Relaxed structures from a DFT study of these cases:
- solid Si3O2Cl8 (SMILES Cl[Si](Cl)(Cl)O[Si](Cl)(Cl)O[Si](Cl)(Cl)Cl); molecular crystal, 4 formula units per primitive cell
- gaseous Si3O2Cl8 (SMILES Cl[Si](Cl)(Cl)O[Si](Cl)(Cl)O[Si](Cl)(Cl)Cl); 4 formula units per primitive cell

They can include metastable forms, forms that only their symmetry keeps from distorting, and reference structures, such as a clean host or a free molecule. Many lattices were held, and may come from another functional.

The crystal (Si3O2Cl8), relaxed in rev-vdW-DF2 with the lattice free:
{"group": "Pnma", "cell": {"a": 10.596, "b": 20.333, "c": 6.164}, "sites": [["Cl", "4c", 0.1004, 0.25, 0.9159], ["Cl", "4c", 0.1803, 0.75, 0.8006], ["Cl", "8d", 0.0513, 0.5792, 0.0806], ["Cl", "8d", 0.0858, 0.1234, 0.4557], ["Cl", "8d", 0.1962, 0.5513, 0.5495], ["O", "8d", 0.1487, 0.6856, 0.3628], ["Si", "4c", 0.2115, 0.75, 0.4748], ["Si", "8d", 0.0813, 0.614, 0.3844]]}

A free molecule (8 Cl, 2 O and 3 Si atoms), relaxed in rev-vdW-DF2:
13
pbc="F F F"
Cl 3.031 2.782 1.125
Cl 3.087 -0.177 2.649
Cl 0.604 1.95 3.24
Cl -2.044 0.642 -3.688
Cl -2.232 -2.42 -2.395
Cl -3.728 0.124 -0.868
Cl 1.629 -1.929 -0.86
Cl -0.716 -1.632 1.481
O 1.056 0.634 0.588
O -0.755 -0.129 -1.129
Si 1.897 1.257 1.833
Si -2.114 -0.434 -1.97
Si 0.287 -0.669 -0.005

A free molecule (8 Cl, 2 O and 3 Si atoms), relaxed in rev-vdW-DF2:
13
pbc="F F F"
Cl 3.42 0.06 1.116
Cl 0.486 -0.427 2.615
Cl 1.827 2.613 2.529
Cl -2.154 -2.825 0.574
Cl -1.961 -2.322 -2.707
Cl 0.815 -2.412 -0.88
Cl -1.803 2.56 0.082
Cl -0.127 1.654 -2.657
O 0.858 1.166 0.095
O -1.272 -0.263 -0.647
Si 1.603 0.87 1.51
Si -1.148 -1.864 -0.903
Si -0.546 1.191 -0.728
